Relaxed crystal structures

Bi4Si3O12 (I-43d), relaxed in r2SCAN:
{"group": "I-43d", "cell": {"a": 10.312}, "sites": [["Bi", "16c", 0.0839, 0.0839, 0.0839], ["Si", "12a", 0.375, 0, 0.25], ["O", "48e", 0.0379, 0.1178, 0.6904]]}

Bi3(TeO6)(BO3) (P63), relaxed in r2SCAN:
{"group": "P6_3", "cell": {"a": 8.798, "c": 5.87}, "sites": [["Bi", "6c", 0.0491, 0.3466, 0], ["B", "2a", 0, 0, 0.1851], ["Te", "2b", "1/3", "2/3", 0.5275], ["O", "6c", 0.079, 0.1799, 0.6798], ["O", "6c", 0.1249, 0.5842, 0.7161], ["O", "6c", 0.2141, 0.7538, 0.3395]]}

La3ScO6 (Ia-3), no spin, relaxed in r2SCAN:
{"group": "Ia-3", "cell": {"a": 10.999}, "sites": [["Sc", "8b", 0.25, 0.25, 0.25], ["La", "24d", 0.9663, 0, 0.25], ["O", "48e", 0.3798, 0.161, 0.3738]]}

La3ScO6 (R-3), no spin, relaxed in r2SCAN:
{"group": "R-3", "cell": {"a": 10.006, "c": 11.429}, "sites": [["La", "18f", 0.0406, 0.2668, 0.2045], ["Sc", "3a", 0, 0, 0], ["Sc", "3b", 0, 0, 0.5], ["O", "18f", 0.0272, 0.1815, 0.8865], ["O", "18f", 0.0308, 0.2025, 0.4056]]}
